Relaxed point defects in Ba2Nb2O7 (C2/m)

Each is one defect in a periodic cell, named by the atoms that it adds and removes. Nearby atoms may have rearranged, and its site needn't be the most stable one. Unless it was free, the lattice is the bulk crystal's, which may come from another functional.

Nb in place of one O atom (Ba10Nb11O34, charge -3), loosely relaxed in r2SCAN:
55
Lattice="0 10.4999 0 9.0974 0 -5.3196 -1.8056 5.2499 -10.6977" pbc="T T T"
Ba 7.239 8.185 -15.899
Nb 4.674 10.476 -13.764
Nb 6.767 4.39 -13.342
O 2.789 10.474 -13.237
Nb 4.497 5.443 -12.991
O 4.384 7.148 -12.153
O 5.717 10.44 -12.239
O 1.431 5.262 -12.136
O 0.455 8.982 -11.889
O 5.025 14.398 -11.92
O 0.555 12.004 -11.846
Ba 6.245 8.197 -10.766
Ba 2.198 7.37 -10.695
Ba 2.153 13.782 -10.667
Ba 6.213 12.53 -10.566
O 3.918 8.995 -9.485
O 3.808 12.014 -9.532
O -0.589 14.384 -9.47
O 7.837 3.632 -9.285
O 7.852 6.677 -9.251
O 6.934 10.36 -9.252
O 2.962 5.267 -9.24
O 0.028 7.157 -9.208
O -1.337 10.438 -9.129
Nb 3.489 10.495 -8.516
Nb -0.09 5.441 -8.391
Nb 7.373 5.145 -8.307
O 1.585 10.481 -8.12
O 5.501 5.158 -7.886
Nb 7.93 10.398 -7.694
Nb -0.302 10.473 -7.599
Nb 3.459 5.205 -7.422
O 1.381 5.196 -7.012
O 4.459 10.502 -6.952
O 7.452 1.425 -6.742
O 8.368 5.095 -6.749
O 7.457 8.885 -6.718
O -0.602 12.039 -6.659
O 3.477 3.553 -6.536
O -0.551 9.022 -6.498
O 3.526 6.797 -6.441
Ba 5.152 2.01 -5.356
Ba 9.058 7.272 -5.428
Ba 1.02 3.2 -5.338
Ba 1.049 7.26 -5.324
Ba 5.172 8.456 -5.349
O 2.678 1.557 -4.23
O 6.734 3.777 -4.169
O 2.723 8.814 -4.16
O 6.778 6.793 -4.007
O 1.728 5.242 -3.73
O 4.825 10.445 -3.661
Nb 2.747 10.458 -3.26
O 0.704 10.405 -2.801
Nb 2.687 5.234 -2.159

Nb in place of one O atom (Ba10Nb11O34, charge +2, atomic moments summing to 0.9 μB), loosely relaxed in r2SCAN:
55
Lattice="0 10.4999 0 9.0974 0 -5.3196 -1.8056 5.2499 -10.6977" pbc="T T T"
O 5.315 12.343 -14.809
O 5.182 9.05 -14.66
Nb 4.871 10.67 -13.87
Nb 6.573 12.938 -13.223
Nb 5.234 5.159 -12.931
O 1.711 5.223 -12.364
O 5.729 11.006 -12.222
O 5.095 13.795 -12.148
O 0.714 9.016 -11.981
O 0.758 12.013 -12.009
O 4.758 6.368 -11.589
Ba 2.536 13.643 -11.024
Ba 2.141 7.127 -10.598
Ba 6.091 8.433 -10.643
O -0.496 6.33 -9.775
Ba 6.152 12.775 -9.79
O 8.134 3.904 -9.402
O 3.684 9.036 -9.413
O 3.706 12.04 -9.332
O 7.963 6.996 -9.238
O 6.972 10.449 -9.19
O 2.732 4.989 -9.133
O -1.516 10.893 -9.002
O -0.913 13.777 -8.988
Nb -0.967 5.137 -8.414
Nb 7.59 5.366 -8.434
Nb 3.323 10.517 -8.366
O 5.675 5.064 -8.238
O 1.417 10.636 -7.873
Nb 3.813 5.164 -7.642
Nb 7.767 10.55 -7.537
Nb -0.457 10.683 -7.484
O 0.06 5.333 -6.905
O 4.39 10.526 -6.864
O 7.313 1.718 -6.834
O 8.385 5.307 -6.773
O 3.429 6.738 -6.745
O -0.764 9.113 -6.611
O -0.942 12.312 -6.584
O 3.538 3.74 -6.505
O 7.255 9.112 -6.525
Ba 1.14 3.267 -5.485
Ba 1.045 7.358 -5.492
Ba 5.054 8.43 -5.327
Ba 5.161 2.075 -5.183
O 2.726 8.992 -4.164
O 2.694 1.515 -4.142
O 1.816 5.308 -3.823
O 6.04 10.505 -3.769
Nb 2.403 10.493 -3.136
O 4.78 5.451 -2.868
O 0.586 10.357 -2.435
Nb 2.885 5.252 -2.325
Ba 0.182 7.568 -0.623
Ba 0.063 3.177 -0.095

Nb in place of one O atom (Ba10Nb11O34, charge -2, atomic moments summing to 2.3 μB), loosely relaxed in r2SCAN:
55
Lattice="0 10.4999 0 9.0974 0 -5.3196 -1.8056 5.2499 -10.6977" pbc="T T T"
Ba 7.31 8.37 -15.813
Ba 7.294 12.647 -15.824
Nb 4.273 10.5 -13.738
O 6.827 5.303 -13.496
Nb 4.934 5.211 -12.73
O 1.259 5.237 -12.2
O 5.114 10.494 -12.102
O 4.257 14.082 -12.063
O 4.336 6.849 -12.013
O 0.481 8.929 -11.894
O 0.486 12.064 -11.872
Nb 7.528 5.236 -11.532
Ba 6.092 12.615 -10.767
Ba 2.225 7.356 -10.678
Ba 6.111 8.412 -10.749
Ba 2.201 13.644 -10.633
O 7.917 3.866 -10.007
O 7.901 6.612 -10.03
O 3.891 8.963 -9.364
O 3.891 12.045 -9.348
O 3.281 5.249 -9.199
O 0.159 7.053 -9.171
O 0.073 14.043 -9.234
O -1.019 10.51 -9.108
O 6.448 10.507 -9.055
Nb -0.313 5.299 -8.591
Nb 8.113 5.242 -8.505
Nb 3.766 10.501 -8.355
O 6.143 5.234 -7.866
O 1.895 10.499 -7.735
Nb 4.238 5.237 -7.603
Nb -0.062 10.512 -7.53
Nb 7.471 10.502 -7.485
O 4.812 10.496 -6.805
O 3.698 3.742 -6.603
O 3.704 6.725 -6.597
O -0.564 11.986 -6.556
O 7.379 1.571 -6.503
O 7.361 8.929 -6.513
O -0.572 9.065 -6.52
Ba 1.246 3.171 -5.656
Ba 1.216 7.308 -5.718
Ba 5.12 2.019 -5.066
Ba 5.099 8.46 -5.067
O 2.618 1.481 -4.097
O 2.596 8.991 -4.11
O 6.703 3.773 -3.966
O 6.704 6.718 -3.977
O 1.295 5.262 -3.873
O 6.067 10.482 -3.84
Nb 2.152 10.485 -3.104
O 4.124 5.249 -2.858
O 0.233 10.491 -2.767
Nb 2.193 5.254 -2.163
O 0.031 5.252 -1.507
